Relaxed surfaces of Ga2ZnO4 (R-3)

Miller indices refer to the conventional cell with roughly a = 14.2 Å, c = 9.4 Å. A slab's termination, or an adsorbate's site, needn't be the most stable one. Unless it was free, the lattice is the bulk crystal's, which may come from another functional.

A (10-10) slab (36 Ga, 72 O and 18 Zn atoms), relaxed in r2SCAN:
126
Lattice="9.4835 0 0 0 14.195 0 0 0 26.296" pbc="T T F"
O 3.51 12.649 7.348
O 0.187 12.852 7.326
O 6.567 12.599 7.394
O 5.468 1.271 7.524
O 8.923 1.266 7.543
Zn 7.763 13.935 7.459
Ga 4.164 0.069 7.579
Ga 0.988 0.192 7.583
O 2.532 1.076 7.625
O 5.429 10.044 8.238
O 8.506 9.984 8.206
Zn 0.706 11.162 8.178
O 2.382 10.01 8.259
Ga 3.901 11.122 8.282
Ga 6.987 11.082 8.264
O 8.624 4.572 8.521
O 2.445 4.681 8.506
O 5.532 4.617 8.627
Ga 8.713 2.702 8.748
Zn 2.425 2.756 8.721
Ga 5.54 2.651 8.756
O 0.752 7.504 9.14
Zn 0.805 5.498 9.19
O 3.832 7.31 9.233
O 7.171 7.288 9.178
Ga 3.912 5.433 9.302
Ga 7.14 5.412 9.291
Ga 8.639 8.466 9.328
Zn 5.492 8.388 9.382
Ga 2.34 8.476 9.372
O 7.133 2.375 9.621
O 0.762 2.384 9.717
O 4.039 2.353 9.763
O 0.696 11.832 10.029
O 4.028 11.797 10.03
O 7.091 11.668 10.106
Ga 8.719 11.206 10.892
Zn 2.333 11.34 10.878
O 2.375 9.34 11.007
O 8.68 9.343 10.959
Ga 5.496 11.221 10.951
O 0.765 4.892 11.105
O 3.974 4.885 11.079
O 7.117 4.949 11.079
O 5.543 9.377 11.086
Zn 7.126 3.034 11.508
Ga 0.809 3.08 11.45
Ga 3.961 3.084 11.47
O 2.382 2.536 12.24
O 5.462 2.491 12.34
O 8.791 2.48 12.337
Ga 0.782 5.909 12.63
Ga 7.105 5.92 12.631
O 8.746 11.883 12.613
Zn 3.951 5.986 12.674
O 2.279 6.943 12.746
Ga 2.367 8.787 12.746
O 5.452 11.914 12.654
O 2.387 12.034 12.709
O 8.689 6.825 12.828
O 5.615 6.962 12.776
Ga 5.549 8.804 12.825
Zn 8.688 8.789 12.814
O 0.708 0.136 13.52
O 7.117 0.272 13.468
Ga 0.774 12.488 13.471
Zn 7.117 12.503 13.483
O 4.044 0.154 13.55
Zn 2.372 1.111 13.622
O 3.935 9.258 13.587
O 0.87 9.378 13.642
Ga 3.955 12.505 13.55
Ga 5.54 1.189 13.666
Ga 8.701 1.178 13.665
O 7.06 9.41 13.683
O 0.86 4.607 13.956
O 7.015 4.617 13.959
O 3.941 4.561 14.056
Ga 2.362 4.013 14.826
Ga 5.513 4.018 14.846
Zn 8.68 4.063 14.788
O 8.689 2.148 15.217
O 2.348 2.212 15.217
O 5.557 2.205 15.191
O 0.779 11.916 15.21
Ga 0.826 10.071 15.345
O 7.126 11.95 15.337
O 3.947 11.952 15.289
Zn 3.989 9.953 15.418
Ga 7.087 10.087 15.404
O 8.715 9.624 16.19
O 2.294 9.495 16.266
O 5.627 9.46 16.267
O 2.283 4.745 16.533
O 5.56 4.713 16.579
O 8.673 4.722 16.675
Ga 3.983 12.816 16.924
Zn 0.83 12.905 16.914
Ga 2.41 1.665 16.994
Ga 8.666 1.685 17.005
Ga 7.167 12.826 16.968
Zn 5.518 1.599 17.106
O 2.49 13.982 17.063
O 8.635 14.005 17.118
O 5.57 13.789 17.156
Ga 0.783 4.446 17.54
Ga 7.093 4.396 17.548
Zn 3.898 4.342 17.575
O 0.79 2.48 17.669
O 3.878 2.416 17.79
O 7.182 2.526 17.775
Ga 2.421 10.171 18.014
Ga 8.819 10.211 18.032
O 3.941 11.282 18.037
Zn 5.616 10.131 18.118
O 0.894 11.249 18.058
O 7.3 11.308 18.09
O 3.791 6.021 18.671
Ga 5.335 6.905 18.713
Ga 2.159 7.029 18.717
O 0.854 5.827 18.772
O 6.883 5.831 18.753
Zn 8.043 7.358 18.837
O 2.812 8.643 18.948
O 9.239 8.694 18.902
O 6.136 8.441 18.97

A (11-20) slab (24 Ga, 48 O and 12 Zn atoms), relaxed in r2SCAN:
84
Lattice="8.784 0 0 3.4129 8.8481 0 0 0 26.8415" pbc="T T F"
O 7.308 1.425 7.349
O 8.574 4.428 7.322
O 9.776 7.279 7.39
O 4.367 1.758 7.803
Zn 8.766 2.58 7.818
O 5.593 4.432 7.775
O 6.491 7.428 7.9
Ga 9.842 5.568 7.97
Ga 10.842 8.594 8.111
O 1.623 1.718 8.197
Ga 5.954 2.505 8.154
O 2.652 4.688 8.155
Zn 4.298 5.854 8.33
O 3.711 7.815 8.293
Zn 8.155 8.061 8.448
Ga 3.072 2.871 8.455
Ga 7.174 4.96 8.516
Ga 5.33 8.723 8.469
O 7.209 3.214 9.415
O 6.163 0.092 9.518
O 8.472 5.95 9.474
O 3.671 2.94 10.209
O 4.869 5.766 10.25
O 5.87 8.731 10.251
Zn 3.266 1.34 11.214
Ga 4.369 4.282 11.229
Ga 5.524 7.207 11.195
Ga 6.332 0.059 11.364
Zn 7.438 3.012 11.352
Ga 8.602 5.982 11.356
O 9.957 7.13 11.84
O 7.727 1.147 11.898
O 8.861 4.258 11.923
O 7.033 6.614 12.058
O 4.808 0.68 12.185
O 5.812 3.689 12.203
O 1.792 1.879 12.39
O 3.007 4.698 12.409
O 4.237 7.741 12.405
Ga 0.483 0.659 12.807
Ga 1.561 3.643 12.834
Zn 2.753 6.569 12.851
Ga 4.537 0.781 14.008
Ga 5.615 3.765 14.034
Zn 6.759 6.703 13.991
O 5.274 5.531 14.436
O 6.504 8.574 14.433
O 4.307 2.545 14.451
O 0.286 0.735 14.639
O 10.074 3.744 14.656
O 11.263 6.658 14.783
O 6.021 0.166 14.918
O 7.156 3.277 14.943
O 8.338 6.142 15.002
Zn 7.444 1.412 15.489
Ga 8.55 4.365 15.478
Ga 9.693 7.29 15.486
Ga 1.73 0.142 15.612
Zn 2.832 3.084 15.627
Ga 3.988 6.065 15.647
O 2.428 1.484 16.633
O 3.641 4.541 16.591
O 4.642 7.506 16.592
O 8.719 4.332 17.323
O 7.674 1.21 17.427
O 9.824 7.322 17.367
Ga 11.121 8.312 18.326
Ga 3.026 1.553 18.387
Ga 4.181 4.549 18.373
Zn 10.14 5.211 18.394
O 5.8 5.458 18.549
Zn 5.213 7.418 18.511
O 4.475 2.706 18.644
Ga 8.928 1.919 18.687
Ga 7.453 4.678 18.73
O 6.859 8.584 18.686
O 3.02 5.844 18.942
Ga 8.453 7.704 18.872
Zn 6.116 1.844 19.024
O 1.731 2.666 19.039
O 3.918 8.84 19.066
O 7.574 2.999 19.492
O 8.519 5.993 19.451
O 9.721 8.844 19.52

A (10-11) slab (24 Ga, 48 O and 12 Zn atoms), relaxed in r2SCAN:
84
Lattice="8.784 0 0 -2.6856 8.3634 0 0 0 28.621" pbc="T T F"
O 2.894 5.187 6.988
O 5.754 0.006 7.076
O 5.18 2.998 7.174
Zn 0.917 5.297 7.503
O -0.574 6.443 7.468
Ga 3.881 3.919 7.848
Ga 3.416 6.826 7.88
Ga 5.659 1.496 8.08
Zn 0.509 7.873 8.647
Ga -1.935 6.297 8.727
O 5.055 6.903 8.785
O 0.621 3.993 9.04
O 1.929 6.523 9.021
O 4.139 1.144 9.193
O 7.117 1.751 9.263
O 3.505 4.142 9.612
O 6.592 4.687 9.628
O -1.094 7.635 9.708
Ga -0.93 3.344 9.848
Ga 1.885 4.928 10.009
Zn 7.53 0.018 10.176
Zn 5.034 4.451 10.8
Ga 4.52 1.117 11.001
O 3.152 8.193 11.217
Ga -1.073 7.898 11.49
O -0.023 0.362 11.678
O -0.485 3.302 11.671
O 1.711 5.462 11.724
O 5.051 2.726 11.762
O 3.061 0.537 11.997
O 4.609 5.855 12.105
Ga 2.965 6.705 12.267
O -1.257 6.33 12.409
Zn 0.05 4.925 12.637
Ga -0.313 1.803 12.749
Ga 5.963 6.054 13.329
Ga 5.586 2.765 13.528
O 6.944 1.544 13.731
Zn 2.795 1.084 13.847
O 1.09 2.084 13.936
O 2.644 7.146 14.023
O 6.226 4.395 14.104
O 0.6 4.966 14.517
O 4.182 2.215 14.598
O 5.735 7.277 14.685
Zn 4.03 8.277 14.773
O -0.118 7.817 14.89
Ga 1.24 6.595 15.093
Ga 0.863 3.307 15.292
Ga -1.645 7.558 15.872
Zn 6.776 4.436 15.984
O -0.702 3.031 16.212
Ga 3.861 2.656 16.354
O 2.217 3.506 16.516
O 6.451 0.46 16.623
O 0.75 0.636 16.943
O 5.115 3.899 16.897
O 1.774 6.635 16.859
O -1.473 6.059 16.95
Ga 7.899 1.462 17.131
O 3.674 1.168 17.404
Ga 2.306 8.244 17.62
Zn 1.792 4.91 17.821
Zn 1.981 0.98 18.445
Ga 4.941 4.432 18.612
Ga -1.028 6.017 18.773
O 7.92 1.726 18.913
O 0.234 4.674 18.992
O 3.321 5.219 19.009
O -0.292 7.61 19.358
O 2.687 8.217 19.428
O 4.897 2.838 19.6
O 6.205 5.368 19.581
O 1.771 2.458 19.835
Ga -0.023 3.063 19.894
Zn 6.317 1.488 19.974
Ga 1.167 7.865 20.541
Ga 3.409 2.535 20.74
Ga 2.945 5.442 20.773
Zn 5.909 4.064 21.118
O 7.4 2.918 21.153
O 1.646 6.363 21.447
O 3.758 0.992 21.545
O 3.932 4.174 21.633

A (14-50) slab (48 Ga, 96 O and 24 Zn atoms), relaxed in r2SCAN with the first 74 atoms held:
168
Lattice="9.4835 0 0 -3.1612 21.6832 0 0 0 23.8262" pbc="T T F"
O 5.535 4.438 9.77
O 0.71 11.414 9.84
O 4.031 11.417 9.88
O 7.109 11.432 9.991
Zn 5.523 7.84 10.247
Ga -0.79 7.891 10.234
Ga 2.375 7.878 10.27
Zn -2.362 16.804 10.326
Ga 0.786 16.843 10.305
Ga 3.951 16.818 10.276
O 3.871 6.824 10.442
O 0.787 6.946 10.351
O 7.192 6.857 10.419
Zn 0.799 4.976 10.493
Ga 3.948 4.975 10.538
Ga 7.112 5.013 10.53
Ga 5.532 1.183 10.613
Ga 8.697 1.221 10.606
Zn 2.362 1.22 10.651
O 2.292 21.021 10.725
O 5.613 21.054 10.702
Ga -0.786 11.035 10.839
Zn 2.362 11.074 10.817
O -0.787 20.933 10.792
Ga 5.532 11.061 10.868
Ga -2.375 20 10.873
Ga 0.79 19.987 10.91
Zn 3.96 20.038 10.896
O 2.374 16.447 11.153
O -0.71 16.465 11.303
O 5.453 16.461 11.263
O 7.109 1.757 11.373
O 0.71 1.896 11.433
O 4.031 1.86 11.416
O -0.783 9.292 11.417
O 2.378 9.251 11.491
O 5.539 9.335 11.49
O 3.944 4.604 12.336
O 7.105 4.688 12.335
O 0.783 4.647 12.409
O -0.71 12.043 12.393
O 5.453 12.079 12.41
O 2.374 12.182 12.453
O -2.451 19.158 12.523
O 0.87 19.161 12.563
O 3.948 19.176 12.673
Zn 2.362 15.584 12.93
Ga 5.532 15.635 12.916
Ga 0.786 2.904 12.987
Ga 3.951 2.878 12.958
Zn 7.121 2.865 13.009
O 7.109 14.69 13.034
Ga -0.786 15.622 12.953
O 0.71 14.568 13.125
O 4.031 14.601 13.101
Ga 0.786 12.719 13.22
Zn 7.121 12.72 13.176
Ga 3.951 12.757 13.213
Ga 2.371 8.927 13.296
Zn -0.799 8.964 13.333
Ga 5.536 8.965 13.289
O 2.292 7.082 13.407
O 5.613 7.115 13.384
O -0.787 6.993 13.475
Zn -0.799 18.818 13.5
Ga 5.536 18.779 13.522
Ga 0.79 6.048 13.592
Zn 3.96 6.099 13.579
Ga 7.109 6.061 13.556
Ga 2.371 18.805 13.551
O 2.374 2.508 13.835
O 5.453 2.522 13.946
O 8.774 2.525 13.986
O 3.948 9.501 14.056
O -0.405 14.221 6.83
O 5.68 14.163 6.806
O 2.657 14.046 6.892
O 0.248 11.616 7.01
Zn -1.49 12.669 7.009
Ga 1.201 13.11 6.996
O 3.65 11.345 7.084
Ga 4.885 12.598 7.108
O 2.524 17.727 7.13
O 3.865 3.367 7.183
O 7.211 3.479 7.174
O -0.816 17.65 7.165
O 6.538 11.559 7.258
O 5.608 17.697 7.264
O 0.787 3.554 7.405
O -2.226 20.452 7.536
Zn 2.478 15.791 7.611
O 3.955 20.449 7.601
O 0.847 20.567 7.603
Ga 5.603 15.72 7.748
Ga -0.704 15.814 7.71
Zn 0.875 18.515 7.719
Ga 3.999 18.546 7.797
Ga -2.29 18.56 7.805
Zn 5.541 3.451 7.861
Ga -0.726 21.435 7.974
Zn 5.611 21.461 7.987
Ga 2.386 3.3 8.106
Ga 8.668 3.312 8.128
Ga 2.44 21.372 8.071
Zn 0.704 10.159 8.326
Ga 3.847 10.139 8.458
Ga 6.977 10.173 8.466
O 2.315 1.328 8.711
O -0.996 9.135 8.674
O 2.361 9.08 8.73
O 5.439 9.197 8.675
O -2.284 15.764 8.655
O 0.815 15.901 8.727
O 5.561 1.293 8.777
O 8.708 1.431 8.794
O 4.096 15.802 8.754
O -2.359 18.625 9.648
O 3.982 18.541 9.652
O 0.774 18.593 9.714
O 2.452 4.208 9.788
O 8.612 4.244 9.799
O 0.872 9.695 14.027
O 7.031 9.731 14.038
O 5.549 17.029 14.112
O -0.802 16.998 14.178
O 2.341 17.082 14.174
O 0.775 12.508 15.033
O 3.923 12.646 15.049
O 7.123 4.86 15.096
O 7.169 12.611 15.115
O 5.507 19.722 15.099
O 2.226 19.821 15.072
O 4.044 4.742 15.152
O 0.996 4.804 15.152
O -0.877 19.859 15.171
Ga 2.507 3.766 15.36
Ga 5.637 3.8 15.368
Zn 8.779 3.78 15.5
Ga 0.815 10.627 15.698
Ga 7.098 10.639 15.72
Zn 0.711 14.161 15.839
Ga 3.883 14.25 15.755
Ga 7.048 14.188 15.852
Zn 3.943 10.488 15.965
Ga -0.871 17.062 16.021
Ga 2.324 17.076 16.029
Zn 5.447 17.107 16.107
Ga -2.457 19.809 16.117
Ga 0.719 19.902 16.079
O 5.476 15.055 16.223
O 2.367 15.173 16.225
Zn 3.844 19.832 16.215
O -0.935 15.171 16.29
O -0.787 10.386 16.422
O 2.946 2.381 16.568
O 5.619 10.573 16.643
O 0.714 17.925 16.562
Ga 4.599 1.341 16.718
O 5.833 2.594 16.742
O 2.272 10.46 16.652
O 3.798 17.896 16.696
O -2.345 17.973 16.661
Ga 8.282 0.829 16.83
Zn 1.49 1.27 16.817
O -0.248 2.323 16.816
O 3.665 21.577 16.935
O -2.756 21.402 16.996
O 0.642 21.459 17.02
